Relaxed point defects in Ag2Ga2TeSe3 (C2)

Each is one defect in a periodic cell, named by the atoms that it adds and removes. Nearby atoms may have rearranged, and its site needn't be the most stable one. Unless it was free, the lattice is the bulk crystal's, which may come from another functional.

Te in place of one Ga atom (Ag12Ga11Se18Te7, charge +1), loosely relaxed in r2SCAN+rVV10:
48
Lattice="3.4959 -9.0156 5.4148 3.4959 9.0156 5.4148 -5.6373 0 10.9196" pbc="T T T"
Te 0.544 2.57 2.478
Se 1.123 -1.542 3.897
Ag -0.82 0.125 4.69
Te 3.426 1.33 5.349
Te 3.52 -4.829 5.542
Ag 1.488 -3.032 6.041
Ag 1.44 3.144 5.99
Se -0.432 1.45 6.953
Ga 3.994 -0.084 7.453
Ga 4.023 5.899 7.562
Se 1.623 -7.709 7.994
Se 2.078 -1.424 8.051
Se 2.092 4.56 8.121
Ga 0.175 -0.098 8.719
Ga -0.045 -6.156 8.784
Ga 0.173 5.85 8.824
Se 4.559 1.452 9.241
Se -1.616 -1.599 9.345
Se -1.683 4.392 9.339
Se 4.594 -4.193 9.419
Ag -3.5 0.039 10.112
Ag 2.694 3.103 10.209
Ag 2.572 -2.677 10.257
Te 0.77 -4.731 10.799
Te 0.76 1.246 10.878
Te 0.702 7.338 10.883
Ag 4.824 -0.212 11.225
Ag -1.229 -3.016 11.538
Ag -1.108 3.121 11.546
Se -2.921 1.302 12.315
Se 3.021 4.447 12.425
Se 3.002 -1.581 12.54
Se -3.188 -4.514 12.582
Ga 1.209 -6.126 12.947
Ga 1.201 5.923 12.988
Ga 1.146 -0.132 13.058
Se -0.718 -7.457 13.542
Se -0.736 4.623 13.64
Se -0.681 -1.584 13.673
Ga -2.649 -6.207 14.24
Ga -2.567 -0.216 14.202
Ga -2.583 6.055 14.244
Se 1.561 1.503 14.795
Ag -0.086 -3.081 15.779
Ag -0.265 3.208 15.813
Te -2.016 7.398 16.384
Ag 2.16 0.06 16.872
Se 0.253 -1.498 17.849

Ag in place of one Se atom (Ag13Ga12Se17Te6, charge +1), relaxed in r2SCAN+rVV10:
48
Lattice="3.4959 -9.0156 5.4148 3.4959 9.0156 5.4148 -5.6373 0 10.9196" pbc="T T T"
Se 1.171 4.409 3.82
Se 1.217 -1.652 3.89
Ag -0.716 -0.103 4.793
Te 3.39 1.337 5.429
Te 3.452 -4.71 5.512
Te 3.447 7.386 5.474
Ag 1.42 3.158 6.136
Ag 1.436 -2.912 6.217
Se -0.456 1.419 6.982
Ga 4.239 -6.281 7.49
Ga 4.01 -0.112 7.508
Ga 4.024 5.871 7.522
Se 2.225 -7.465 8.22
Se 2.109 -1.415 8.249
Se 2.067 4.614 8.201
Ga 0.232 -6.155 8.717
Ga 0.118 -0.132 8.741
Ga 0.18 6.024 8.732
Se -1.572 -1.767 9.335
Se 4.528 1.477 9.281
Ag -3.621 -0.295 9.819
Ag 2.768 -3.057 10.238
Ag 2.432 2.869 10.199
Te 0.662 -4.708 10.838
Te 0.643 7.348 10.928
Te 0.295 1.274 10.96
Ag -1.186 3.555 11.408
Ag 4.961 0.219 11.533
Ag -1.322 -3.01 11.717
Ag -2.915 1.39 12.082
Se 3.065 -1.486 12.339
Se 3.058 4.335 12.317
Ga 1.206 -6.126 12.938
Ga 1.223 5.788 12.936
Ga 1.178 -0.13 13.017
Se -0.737 -7.344 13.726
Se -0.759 -1.412 13.672
Se -0.733 4.552 13.707
Ga -2.725 -0.04 14.183
Ga -2.75 -6.055 14.285
Ga -2.666 5.94 14.256
Se 1.739 -4.407 14.587
Se 1.891 1.392 14.761
Ag -0.213 -2.978 15.71
Ag -0.086 2.861 15.667
Ag 2.169 0.136 17.099
Se 0.201 4.394 17.829
Se 0.25 -1.538 17.874

Ag in place of one Se atom (Ag13Ga12Se17Te6, charge +3), loosely relaxed in r2SCAN+rVV10:
48
Lattice="3.4959 -9.0156 5.4148 3.4959 9.0156 5.4148 -5.6373 0 10.9196" pbc="T T T"
Se 1.187 -1.594 3.832
Ag -0.574 -0.409 5.212
Ag 1.448 -2.888 6.115
Ag 1.511 3.069 6.076
Ag 1.628 -6.334 6.656
Se -0.384 1.443 6.981
Ga 4.226 -6.039 7.473
Ga 4.021 5.865 7.506
Ga 3.993 -0.127 7.556
Se 2.082 -1.432 8.198
Se 2.103 4.551 8.158
Ga 0.01 -6.109 8.761
Ga 0.149 -0.099 8.778
Ga 0.162 5.836 8.793
Se 4.529 -4.565 9.325
Se 4.657 1.523 9.304
Se -1.73 4.406 9.311
Se -1.683 -1.594 9.361
Ag -3.586 0.006 10.203
Ag 2.681 -2.837 10.317
Ag 2.726 3.103 10.269
Te 0.765 -4.748 10.813
Te 0.657 1.362 10.868
Te 0.56 7.352 10.869
Ag 4.824 -0.111 11.286
Ag -1.266 -3.02 11.507
Ag -1.427 3.014 11.522
Se -3.217 -4.565 12.404
Se -3.272 1.357 12.449
Se 2.972 4.55 12.439
Se 3.074 -1.504 12.512
Ga 1.21 -6.183 12.944
Ga 1.142 -0.091 12.962
Ga 1.02 5.976 13.013
Se -0.707 -7.498 13.583
Se -0.736 -1.453 13.558
Se -0.795 4.52 13.595
Ga -2.568 -6.1 14.15
Ga -2.603 -0.114 14.279
Ga -2.695 5.852 14.273
Se 1.751 1.41 14.768
Ag 0.037 -2.82 15.632
Ag -0.096 3.056 15.64
Te -2.089 -4.619 16.296
Te -2.129 7.32 16.334
Te -2.093 1.337 16.371
Ag 2.013 0.04 16.982
Se 0.186 -1.608 17.924

Ag in place of one Se atom (Ag13Ga12Se17Te6, charge -1), relaxed in r2SCAN+rVV10:
48
Lattice="3.4959 -9.0156 5.4148 3.4959 9.0156 5.4148 -5.6373 0 10.9196" pbc="T T T"
Ga 0.483 2.215 3.036
Se 1.136 -1.6 3.929
Ag -0.608 0.419 4.481
Te 3.481 1.316 5.392
Ag 1.549 -3.241 6.001
Ag 1.449 3.102 6.045
Ag 1.903 -6.687 6.8
Se -0.461 1.467 7.005
Se -0.552 -4.411 7.16
Ga 3.957 -0.079 7.528
Ga 4.012 5.917 7.545
Se 2.037 -1.459 8.05
Se 2.081 4.575 8.156
Ga 0.173 -0.082 8.766
Ga 0.163 5.908 8.822
Se 4.565 -4.468 9.295
Se 4.61 1.503 9.295
Se -1.756 -1.411 9.388
Se -1.722 4.47 9.378
Ag 2.54 -2.964 10.169
Ag -3.595 0.296 10.362
Ag 2.852 3.276 10.351
Te 0.642 -4.905 10.702
Te 0.817 7.561 10.74
Te 0.847 1.315 10.863
Ag 4.752 -0.256 11.28
Ag -1.288 -3.074 11.377
Ag -1.22 2.979 11.515
Se 2.935 -1.641 12.437
Se -3.121 1.492 12.621
Ga 1.194 -6.058 12.95
Ga 1.172 6.15 12.938
Ga 1.1 -0.143 13.014
Se -0.746 4.741 13.48
Se -0.724 -7.422 13.573
Se -0.752 -1.597 13.55
Ga 3.627 2.502 13.931
Ga -2.611 -6.053 14.224
Ga -2.598 -0.211 14.211
Ga -2.693 5.935 14.262
Se 1.58 1.42 14.764
Ag -0.249 3.21 15.566
Ag -0.17 -2.922 15.748
Te -2.057 7.4 16.356
Te -1.989 -4.954 16.475
Ag 2.139 0.03 16.942
Se 0.216 4.465 17.848
Se 0.209 -1.504 17.912

Ag in place of one Se atom (Ag13Ga12Se17Te6, charge -3), loosely relaxed in r2SCAN+rVV10:
48
Lattice="3.4959 -9.0156 5.4148 3.4959 9.0156 5.4148 -5.6373 0 10.9196" pbc="T T T"
Ga 0.159 2.238 2.968
Se 1.155 -1.6 3.922
Ag -0.654 0.275 4.559
Te 3.439 1.293 5.351
Te 3.388 7.58 5.5
Ag 1.34 -3.319 6.021
Ag 1.437 3.124 6.026
Ag 1.707 -6.09 6.796
Se -0.412 1.441 7.052
Ga 3.956 -0.061 7.514
Ga 4.017 5.992 7.477
Se 2.026 -1.449 8.062
Se 2.121 4.603 8.141
Ga 0.877 -7.584 8.828
Ga 0.17 -0.076 8.827
Ga 0.164 5.911 8.805
Se 4.662 1.513 9.24
Se 4.559 -4.421 9.306
Se -1.761 -1.45 9.38
Se -1.668 4.427 9.36
Ag 2.47 -3.019 10.183
Ag -3.622 0.238 10.289
Ag 2.94 3.369 10.352
Te 0.701 -5.104 10.551
Te 0.742 7.431 10.848
Te 0.882 1.358 10.885
Ag -1.111 -3.168 11.277
Ag -1.259 2.956 11.616
Ag 4.77 0.247 11.87
Se 2.956 -1.644 12.401
Se -3.281 1.5 12.556
Se 2.899 4.455 12.727
Ga 1.227 -6.05 12.882
Ga 1.136 -0.126 13.046
Ga 1.16 6.022 12.958
Se -0.777 -1.548 13.422
Se -0.724 -7.387 13.529
Se -0.818 4.742 13.6
Ga -2.626 -5.985 14.127
Ga -2.637 -0.165 14.12
Ga -2.758 6.022 14.339
Se 1.726 1.428 14.72
Ag -0.218 3.064 15.537
Ag -0.055 -2.822 15.597
Te -1.956 -4.712 16.25
Ag 2.09 0.046 16.896
Se 0.222 4.535 17.716
Se 0.189 -1.507 17.888

Ag in place of one Se atom (Ag13Ga12Se17Te6, charge -2, atomic moments summing to 0.6 μB), loosely relaxed in r2SCAN+rVV10:
48
Lattice="3.4959 -9.0156 5.4148 3.4959 9.0156 5.4148 -5.6373 0 10.9196" pbc="T T T"
Ga 0.327 2.23 3.025
Se 1.114 -1.581 3.92
Ag -0.758 0.331 4.462
Te 3.373 7.541 5.503
Ag 1.386 -3.283 5.996
Ag 1.457 3.084 6.038
Ag 1.759 -6.078 6.816
Se -0.434 1.436 7.015
Se -0.57 -4.539 7.259
Ga 3.956 -0.055 7.535
Ga 4.01 5.97 7.49
Se 2.026 -1.441 8.053
Se 2.11 4.584 8.139
Ga 0.717 -7.383 8.778
Ga 0.171 -0.066 8.807
Ga 0.163 5.905 8.772
Se 4.571 -4.453 9.317
Se 4.666 1.482 9.3
Se -1.749 -1.445 9.377
Se -1.685 4.444 9.353
Ag 2.47 -3.034 10.153
Ag -3.648 0.196 10.301
Ag 2.929 3.332 10.335
Te 0.674 -5.088 10.567
Te 0.743 7.48 10.781
Te 0.853 1.36 10.88
Ag -1.174 -3.17 11.289
Ag -1.266 2.978 11.597
Ag 4.757 0.262 11.908
Se 2.963 -1.647 12.365
Se -3.245 1.479 12.562
Ga 1.222 -6.057 12.893
Ga 1.214 6.076 12.927
Ga 1.122 -0.164 13.007
Se -0.786 -1.58 13.443
Se -0.723 -7.389 13.558
Se -0.773 4.771 13.551
Ga -2.634 -6.01 14.172
Ga -2.636 -0.186 14.156
Ga -2.728 5.996 14.327
Se 1.715 1.365 14.728
Ag -0.174 3.117 15.511
Ag -0.061 -2.816 15.631
Te -1.935 -4.766 16.32
Te -2.137 1.305 16.275
Ag 2.076 0.032 16.962
Se 0.214 4.504 17.762
Se 0.176 -1.521 17.905

Ag in place of one Te atom (Ag13Ga12Se18Te5, charge +1), relaxed in r2SCAN+rVV10:
48
Lattice="3.4959 -9.0156 5.4148 3.4959 9.0156 5.4148 -5.6373 0 10.9196" pbc="T T T"
Se 1.171 4.364 3.774
Se 1.205 -1.65 3.875
Ag -0.693 0.013 4.715
Ag 1.399 3.05 6.093
Ag 1.346 -2.742 6.184
Se -0.364 -4.596 6.937
Se -0.476 1.397 6.993
Ga 3.964 -6.069 7.316
Ga 4.046 -0.044 7.534
Ga 3.982 5.841 7.505
Se 2.116 -7.431 8.103
Se 2.022 4.569 8.145
Se 2.155 -1.398 8.229
Ga 0.183 -6.144 8.759
Ga 0.156 -0.115 8.792
Ga 0.099 5.897 8.817
Se -1.631 -1.65 9.336
Se 4.685 1.397 9.39
Ag -3.558 -0.066 10.143
Ag 2.742 3.015 10.137
Ag 2.807 -3.077 10.178
Te 0.678 -4.693 10.869
Te 0.672 1.35 10.871
Te 0.685 7.385 10.87
Ag -1.441 -3.074 11.572
Ag 4.923 -0.065 11.594
Ag -1.409 3.007 11.594
Se 2.989 -1.642 12.405
Se -3.348 1.396 12.351
Ga 1.199 -0.113 12.949
Ga 1.258 5.892 12.923
Ga 1.179 -6.14 12.975
Se -0.801 -1.391 13.517
Se -0.751 -7.426 13.641
Se -0.667 4.563 13.584
Ga -2.69 -0.037 14.21
Ga -2.619 5.847 14.228
Ga -2.616 -6.078 14.419
Se 1.837 1.398 14.745
Se 1.724 -4.594 14.799
Ag 0.016 -2.747 15.555
Ag -0.04 3.05 15.639
Ag -2.145 -4.443 16.324
Te -2.139 1.377 16.332
Te -2.138 7.306 16.329
Ag 2.075 0.024 17.026
Se 0.17 -1.637 17.862
Se 0.19 4.358 17.96

Ag in place of one Te atom (Ag13Ga12Se18Te5, charge -1), relaxed in r2SCAN+rVV10:
48
Lattice="3.4959 -9.0156 5.4148 3.4959 9.0156 5.4148 -5.6373 0 10.9196" pbc="T T T"
Se 1.241 -1.73 3.862
Se 1.31 4.378 4.199
Ag -0.677 -0.055 4.646
Ag 3.492 -4.574 5.409
Ag 1.331 -2.917 6.166
Ag 1.521 2.891 6.383
Se -0.49 1.33 6.968
Ga 4.013 5.894 7.392
Ga 4.002 -5.681 7.529
Ga 4.041 -0.119 7.559
Se 2.18 -7.343 8.191
Se 2.097 -1.462 8.19
Se 2.121 4.615 8.244
Ga 0.192 -6.189 8.808
Ga 0.128 -0.165 8.783
Ga 0.143 5.89 8.793
Se 4.776 1.455 9.219
Se -1.734 -1.598 9.342
Se -1.693 4.366 9.334
Ag 2.816 -3.042 10.182
Ag -3.557 0.211 10.181
Ag 2.812 2.892 10.155
Te 0.677 -4.669 10.867
Te 0.668 1.31 10.867
Te 0.688 7.374 10.869
Ag -1.458 -3.047 11.558
Ag 4.915 0.211 11.566
Ag -1.471 2.899 11.574
Se 3.087 -1.592 12.396
Se 3.047 4.354 12.4
Se -3.433 1.467 12.521
Ga 1.167 -6.182 12.929
Ga 1.217 5.884 12.945
Ga 1.219 -0.162 12.95
Se -0.749 -1.457 13.546
Se -0.763 4.613 13.488
Se -0.813 -7.344 13.553
Ga -2.652 -5.696 14.215
Ga -2.684 -0.102 14.183
Ga -2.649 5.897 14.347
Se 1.848 1.325 14.768
Ag -0.153 2.9 15.354
Ag 0.023 -2.909 15.574
Te -2.132 1.248 16.332
Te -2.141 7.49 16.331
Ag 2.066 -0.049 17.093
Se 0.051 4.374 17.541
Se 0.141 -1.722 17.877

Ag in place of one Te atom (Ag13Ga12Se18Te5, charge -3), loosely relaxed in r2SCAN+rVV10:
48
Lattice="3.4959 -9.0156 5.4148 3.4959 9.0156 5.4148 -5.6373 0 10.9196" pbc="T T T"
Se 1.297 -1.681 3.771
Se 1.184 4.379 4.093
Ag -0.683 -0.231 4.798
Te 3.481 1.165 5.407
Te 3.332 7.461 5.369
Ag 2.125 -5.457 5.566
Ag 1.422 -2.813 6.106
Ag 1.62 2.995 6.296
Se -0.406 1.387 6.949
Se -0.421 -4.591 7.049
Ga 4.064 5.882 7.35
Ga 3.936 -5.739 7.396
Ga 4.135 -0.252 7.547
Se 2.051 -1.439 8.226
Se 2.204 -7.444 8.326
Se 2.214 4.591 8.266
Ga 0.13 5.846 8.64
Ga 0.22 -6.172 8.826
Ga 0.15 -0.07 8.808
Se 4.874 1.599 8.975
Se -1.745 -1.471 9.373
Ag -3.715 0.188 10.239
Ag 2.797 -2.952 10.292
Ag 2.916 2.802 10.262
Te 0.691 -4.676 10.889
Te 0.581 1.458 10.9
Te 0.637 7.24 10.874
Ag 4.934 0.679 11.394
Ag -1.607 3.3 11.436
Ag -1.276 -2.79 11.607
Se 3.199 -1.377 12.366
Se -3.339 1.55 12.466
Ga 1.191 -6.218 12.947
Ga 1.219 -0.098 12.945
Ga 1.186 5.89 13.056
Se -0.796 -7.446 13.45
Se -0.762 4.554 13.631
Se -0.57 -1.475 13.754
Ga -2.552 -0.089 14.083
Ga -2.726 5.864 14.25
Ga -2.122 -5.414 14.287
Se 1.585 -4.449 14.592
Se 1.864 1.371 14.793
Ag -0.145 2.885 15.604
Ag -0.898 -4.284 16.27
Ag 1.952 -0.245 17.051
Se 0.022 -2.036 17.637
Se 0.284 4.53 17.599

Ag in place of one Te atom (Ag13Ga12Se18Te5, charge -2, atomic moments summing to 0.6 μB), relaxed in r2SCAN+rVV10:
48
Lattice="3.4959 -9.0156 5.4148 3.4959 9.0156 5.4148 -5.6373 0 10.9196" pbc="T T T"
Se 1.274 -1.663 3.782
Se 1.243 4.375 4.096
Ag -0.687 -0.156 4.745
Te 3.466 1.224 5.393
Te 3.334 7.478 5.376
Ag 2.175 -5.495 5.624
Ag 1.461 -2.813 6.095
Ag 1.586 3.022 6.339
Se -0.375 -4.597 7.01
Se -0.414 1.382 6.954
Ga 4.067 -5.748 7.405
Ga 4.004 5.899 7.373
Ga 4.086 -0.245 7.481
Se 2.079 -1.453 8.233
Se 2.219 -7.394 8.263
Se 2.159 4.605 8.322
Ga 0.111 5.897 8.728
Ga 0.229 -6.16 8.823
Ga 0.16 -0.077 8.808
Se 4.843 1.549 8.945
Se -1.706 -1.521 9.356
Ag -3.671 0.123 10.192
Ag 2.819 -2.997 10.285
Ag 2.938 2.751 10.284
Te 0.683 -4.666 10.894
Te 0.599 1.413 10.916
Te 0.624 7.339 10.888
Ag 4.947 0.627 11.377
Ag -1.575 3.251 11.463
Ag -1.3 -2.813 11.635
Se 3.179 -1.437 12.389
Se -3.309 1.485 12.443
Ga 1.204 -6.201 12.952
Ga 1.212 -0.131 12.968
Ga 1.211 5.903 12.995
Se -0.791 -7.399 13.495
Se -0.736 4.589 13.607
Se -0.591 -1.499 13.78
Ga -2.549 -0.1 14.108
Ga -2.298 -5.478 14.236
Ga -2.703 5.901 14.248
Se 1.596 -4.469 14.635
Se 1.879 1.373 14.782
Ag -0.121 2.891 15.553
Ag -0.978 -4.26 16.221
Ag 1.92 -0.16 17.091
Se 0.022 -1.98 17.642
Se 0.211 4.538 17.576

Ag in place of one Ga atom (Ag13Ga11Se18Te6, charge -2), loosely relaxed in r2SCAN+rVV10:
48
Lattice="3.4959 -9.0156 5.4148 3.4959 9.0156 5.4148 -5.6373 0 10.9196" pbc="T T T"
Se 1.121 -1.516 3.843
Se 1.131 4.552 4.021
Ag -0.834 0.076 4.776
Te 3.445 -4.695 5.371
Te 3.406 1.259 5.375
Ag 1.423 -2.993 6.018
Ag 1.491 3.103 6.14
Se -0.43 1.444 7.004
Ga 4.02 -0.127 7.47
Ga 4.022 5.968 7.499
Ag 4.009 -6.18 7.601
Se 1.888 -7.568 8.146
Se 2.074 -1.453 8.085
Se 2.131 4.613 8.191
Ga 0.088 -6.26 8.814
Ga 0.185 -0.116 8.761
Ga 0.155 5.871 8.806
Se 4.663 1.429 9.21
Se -1.65 -1.587 9.338
Se -1.658 4.382 9.375
Ag 2.73 -2.863 10.191
Ag -3.472 0.111 10.189
Ag 2.858 3.099 10.219
Te 0.712 -4.709 10.838
Te 0.834 1.288 10.86
Te 0.681 7.311 10.909
Ag 4.894 0.025 11.449
Ag -1.324 -3.007 11.557
Ag -1.222 2.971 11.588
Se -3.106 1.369 12.409
Se 3.021 -1.605 12.469
Se 3.036 4.416 12.494
Ga 1.203 -6.113 12.964
Ga 1.183 -0.135 13.017
Ga 1.187 5.864 13.007
Se -0.74 -7.412 13.558
Se -0.675 -1.525 13.625
Se -0.789 4.63 13.594
Ga -2.605 -0.149 14.112
Ga -2.652 -6.024 14.193
Ga -2.719 5.938 14.351
Se 1.637 1.43 14.807
Ag -0.298 3.067 15.621
Ag -0.125 -3.052 15.69
Te -2.068 7.458 16.345
Ag 2.121 0.01 16.973
Se 0.179 4.463 17.782
Se 0.224 -1.602 17.886

Ag in place of one Ga atom (Ag13Ga11Se18Te6, charge -1, atomic moments summing to 0.7 μB), relaxed in r2SCAN+rVV10:
48
Lattice="3.4959 -9.0156 5.4148 3.4959 9.0156 5.4148 -5.6373 0 10.9196" pbc="T T T"
Se 1.134 -1.528 3.844
Se 1.13 4.564 4.02
Ag -0.819 0.09 4.744
Te 3.417 -4.702 5.395
Te 3.42 1.288 5.38
Ag 1.413 -2.964 6.021
Ag 1.474 3.097 6.141
Se -0.437 1.429 7.005
Ga 4.015 -0.124 7.472
Ga 4.015 5.949 7.495
Ag 4.069 -6.173 7.61
Se 1.92 -7.53 8.114
Se 2.081 -1.459 8.097
Se 2.113 4.61 8.188
Ga 0.095 -6.237 8.809
Ga 0.176 -0.132 8.768
Ga 0.151 5.885 8.813
Se 4.64 1.416 9.236
Se -1.651 -1.607 9.348
Se -1.677 4.398 9.377
Ag 2.727 -2.871 10.211
Ag -3.491 0.077 10.166
Ag 2.837 3.099 10.216
Te 0.716 -4.709 10.846
Te 0.822 1.286 10.859
Te 0.693 7.334 10.906
Ag 4.903 0.003 11.463
Ag -1.322 -3.017 11.566
Ag -1.215 2.971 11.568
Se -3.105 1.356 12.368
Se 3.019 -1.592 12.472
Se 3.038 4.423 12.479
Ga 1.204 -6.117 12.97
Ga 1.183 -0.125 13.022
Ga 1.184 5.871 12.999
Se -0.742 -7.418 13.571
Se -0.688 -1.511 13.622
Se -0.786 4.616 13.585
Ga -2.604 -0.127 14.132
Ga -2.67 -6.07 14.204
Ga -2.705 5.939 14.324
Se 1.663 1.434 14.807
Ag -0.261 3.085 15.627
Ag -0.153 -3.056 15.675
Te -2.07 7.44 16.339
Ag 2.121 0.01 16.978
Se 0.191 4.453 17.818
Se 0.215 -1.602 17.869

Ga in place of one Se atom (Ag12Ga13Se17Te6, charge +1), relaxed in r2SCAN+rVV10:
48
Lattice="3.4959 -9.0156 5.4148 3.4959 9.0156 5.4148 -5.6373 0 10.9196" pbc="T T T"
Se 1.191 -1.59 3.822
Se 1.162 4.49 3.827
Ag -0.724 -0.026 4.777
Te 3.362 1.246 5.311
Te 3.246 -4.492 5.416
Te 3.46 7.422 5.527
Ag 1.472 3.135 6.072
Ag 1.258 -2.667 6.232
Se -0.419 1.416 7.003
Ga 4.144 -5.987 7.324
Ga 3.994 -0.074 7.475
Ga 4.037 5.845 7.542
Se 2.268 -7.369 8.191
Se 2.089 4.571 8.186
Se 2.111 -1.37 8.313
Ga 0.256 -6.119 8.745
Ga 0.115 -0.096 8.81
Ga 0.225 6.006 8.769
Se 4.556 1.505 9.251
Se -1.602 4.477 9.275
Se -1.645 -1.672 9.381
Ag -3.609 -0.082 10.111
Ag 2.763 -3.026 10.303
Ag 2.526 2.914 10.253
Te 0.663 -4.688 10.883
Te 0.669 7.374 10.941
Te 0.395 1.3 11.035
Ag 4.966 0.291 11.532
Ag -1.469 3.245 11.578
Ag -1.311 -2.923 11.709
Se 3.149 -1.475 12.385
Ga -3.158 1.323 12.356
Se 3.041 4.413 12.375
Ga 1.255 -6.118 12.959
Ga 1.181 5.828 12.982
Ga 1.24 -0.16 13.083
Se -0.781 4.571 13.702
Se -0.709 -7.313 13.766
Se -0.495 -1.642 13.822
Ga -2.475 -0.318 14.061
Ga -2.733 -6.004 14.25
Ga -2.664 6.014 14.281
Se 1.902 1.436 14.79
Ag -0.146 2.845 15.672
Ag -0.021 -3.242 15.921
Ag 2.188 0.171 17.12
Se 0.226 4.42 17.774
Se 0.266 -1.498 17.888

Ga in place of one Se atom (Ag12Ga13Se17Te6, charge +3), relaxed in r2SCAN+rVV10:
48
Lattice="3.4959 -9.0156 5.4148 3.4959 9.0156 5.4148 -5.6373 0 10.9196" pbc="T T T"
Se 1.319 4.366 3.926
Se 1.093 -1.876 4.144
Ag -0.595 0.126 4.736
Te 3.372 1.252 5.485
Ag 1.261 2.94 6.198
Ag 1.806 -3.427 6.306
Se -0.582 1.366 7.081
Ga 4.022 5.841 7.538
Ga 3.211 -5.309 7.68
Ga 4.038 -0.05 7.704
Se 2.114 -1.436 8.137
Se 2.014 4.598 8.057
Se 2.093 -7.336 8.181
Ga 0.162 5.98 8.742
Ga 0.152 -0.165 8.802
Ga 0.045 -6.214 8.879
Se -1.554 -1.765 9.388
Se 4.565 1.484 9.457
Ag -3.605 -0.263 9.592
Ag 2.828 -2.995 10.143
Ag 2.573 3.128 10.116
Te 0.757 -4.673 10.843
Te 0.801 7.398 10.827
Te 0.604 1.357 10.863
Ag -1.155 3.33 11.36
Ag -1.432 -3.283 11.618
Ag 4.963 0.054 11.619
Se 3.029 -1.53 12.362
Se 3.093 4.304 12.409
Ga 1.365 5.921 12.884
Ga 1.168 -6.051 12.999
Ga 1.243 -0.041 12.965
Se -0.887 -1.275 13.232
Ga -2.467 2.301 13.429
Se -0.792 -7.369 13.504
Se -0.731 4.732 13.555
Ga -2.752 -6.167 14.22
Ga -2.63 6.092 14.308
Se 1.694 -4.354 14.681
Se 1.669 1.396 14.843
Ga -2.395 -0.903 14.991
Ag -0.222 -2.527 15.425
Ag -0.377 3.01 15.468
Te -1.652 -4.84 16.224
Te -2.037 7.486 16.454
Ag 2.188 -0.075 16.983
Se 0.083 4.273 17.799
Se 0.174 -1.521 17.876

Ga in place of one Se atom (Ag12Ga13Se17Te6, charge -1), relaxed in r2SCAN+rVV10:
48
Lattice="3.4959 -9.0156 5.4148 3.4959 9.0156 5.4148 -5.6373 0 10.9196" pbc="T T T"
Se 1.142 -1.676 4.021
Ag -0.773 0.008 4.752
Te 3.499 -4.723 5.488
Ag 1.486 2.988 6.008
Ag 1.43 -3.116 6.213
Se -0.462 1.423 6.979
Ga 4.019 -0.068 7.584
Ga 4.064 5.955 7.564
Ga 4.136 -6.134 7.696
Se 2.106 4.602 8.04
Se 2.063 -1.421 8.122
Se 2.051 -7.389 8.215
Ga 0.194 5.901 8.722
Ga 0.073 -6.176 8.768
Ga 0.11 -0.154 8.752
Se -1.662 4.448 9.234
Se -1.765 -1.612 9.294
Se 4.558 -4.381 9.41
Se 4.664 1.438 9.37
Ag 2.708 3.065 10.09
Ag -3.273 0.516 10.181
Ag 2.629 -2.761 10.291
Te 0.669 -4.649 10.797
Te 0.721 1.278 10.856
Te 0.669 7.297 10.866
Ag -1.664 2.684 11.181
Ag 5.235 0.037 11.547
Ag -1.358 -2.936 11.569
Se 2.942 4.364 12.391
Se 3.167 -1.443 12.459
Ga -3.28 1.311 12.543
Ga 1.183 -6.101 12.882
Ga 1.181 -0.146 13.007
Ga 1.088 5.803 12.959
Se -0.781 -7.408 13.424
Se -0.919 4.465 13.401
Se -0.605 -1.598 13.7
Ga -2.62 -0.263 14.206
Ga -2.641 -6.088 14.261
Ga -2.631 5.945 14.322
Se 1.654 1.482 14.749
Ag -0.292 3.182 15.613
Ag -0.062 -3.058 15.824
Te -2.125 1.234 16.342
Te -1.789 7.46 16.339
Ag 2.088 -0.02 16.843
Se 0.217 4.439 17.876
Se 0.23 -1.541 17.962

Ga in place of one Se atom (Ag12Ga13Se17Te6, charge -3), relaxed in r2SCAN+rVV10:
48
Lattice="3.4959 -9.0156 5.4148 3.4959 9.0156 5.4148 -5.6373 0 10.9196" pbc="T T T"
Ga 0.741 2.665 2.166
Se 1.152 -1.639 3.96
Ag -0.813 -0.008 4.732
Te 3.447 -4.722 5.491
Ag 1.511 2.999 5.98
Ag 1.434 -3.008 6.198
Se -0.46 1.434 6.983
Ga 4.032 -0.043 7.49
Ga 4.008 5.947 7.572
Se 2.073 4.567 8.061
Se 2.042 -7.419 8.194
Se 2.083 -1.368 8.155
Ga 0.162 5.919 8.696
Ga 0.099 -6.206 8.802
Ga 0.165 -0.054 8.811
Se 4.425 -4.536 9.312
Se 4.684 1.452 9.305
Se -1.659 4.449 9.282
Se -1.644 -1.566 9.36
Ag -3.51 0.124 10.101
Ag 2.796 3.111 10.12
Ag 2.591 -2.884 10.237
Te 0.585 -4.673 10.872
Te 0.781 1.363 10.896
Te 0.67 7.255 10.881
Ag 5.114 0.081 11.522
Ag -1.342 3.091 11.507
Ag -1.378 -2.866 11.662
Ga -3.071 1.453 12.138
Se 3.113 -1.476 12.385
Se 3.025 4.36 12.432
Ga 1.189 -6.116 12.948
Ga 1.167 -0.148 12.996
Ga 1.2 5.846 13.052
Se -0.784 -7.403 13.483
Se -0.778 4.562 13.591
Se -0.612 -1.535 13.759
Ga -2.725 -0.12 13.9
Ga -2.642 -6.037 14.258
Ga -2.752 5.817 14.369
Se 1.69 1.428 14.775
Ag -0.261 3.059 15.678
Ag -0.105 -3.074 15.84
Te -2.187 1.194 16.229
Te -2.004 7.373 16.336
Ag 2.107 -0.049 16.926
Se 0.193 4.463 17.864
Se 0.227 -1.585 17.998
